Crystal record: CuGa2SbS2 (I-4m2)

CuGa2SbS2 was modelled from CuGa2AsS2 (I-4m2; itself a constructed crystal) by replacing As by Sb.

VASP relaxed the cell in r2SCAN, with PBE PAW potentials (S, Cu, Ga_d, Sb), a 500 eV cutoff, Gaussian smearing of 0.02 eV. That geometry also served for the hybrid HSE06 (VASP). A copy was also relaxed with PBEsol (VASP) and the machine-learned potential PET-MAD-S 1.6.

Computing times, on virtual CPUs of a shared Intel Xeon server
Method | k-points | One run
r2SCAN (VASP) | 7×7×7 | not given
r2SCAN (GPAW) | 7×7×7 | 3.3 min on 6 CPUs
PBEsol (VASP) | 7×7×7 | not given
MVS (VASP) | 7×7×7 | not given
SCAN (GPAW) | 7×7×7 | 8.6 min on 2 CPUs
r2SCANh (VASP) | 4×4×4 | not given
HSE06 (VASP) | 4×4×4 | not given
PET-MAD-S 1.6 | n/a | under 1 s on 1 CPU
One run is the wall time to compute the 6-atom cell from scratch, at fixed geometry with those k-points, plus any analysis of its bands, orbitals and charges, which differs between methods.

Spin-orbit coupling is left out of the properties listed below, though the crystal holds Sb. The formation energy's elemental references include the S8 molecule.

The crystal is tetragonal (I-4m2). Its primitive cell in POSCAR format:
CuGa2SbS2
1.0
0 -3.9964 0
-3.9964 0 0
1.9982 -1.9982 -8.2279
S Cu Ga Sb
2 1 2 1
Direct
0.5724 0.9276 0.8552
0.9276 0.5724 0.1448
0 0 0
0.3486 0.6514 0.3028
0.6514 0.3486 0.6972
0.25 0.25 0.5

Ga has 2 S at 2.38 and 2 Sb at 2.57 Å; Cu has 4 S at 2.33 Å.

At 0 K, PBEsol finds no imaginary vibration at the zone centre.

Property | Method and value
Band gap (eV) | r2SCAN gives 0.00, HSE06 gives 0.36, PBEsol gives 0.00
Formation energy (eV/atom) | r2SCAN gives −0.431, PBEsol gives −0.333, PET-MAD-S 1.6 gives −0.454
Volume per atom (Å³) | r2SCAN gives 21.90, PBEsol gives 21.56, PET-MAD-S 1.6 gives 21.94
Bulk modulus (GPa) | PBEsol gives 69, PET-MAD-S 1.6 gives 65
Shear modulus (GPa) | PBEsol gives 30, PET-MAD-S 1.6 gives 32
Debye temperature from elasticity (K) | PBEsol gives 294, PET-MAD-S 1.6 gives 304

It has no band gap in r2SCAN.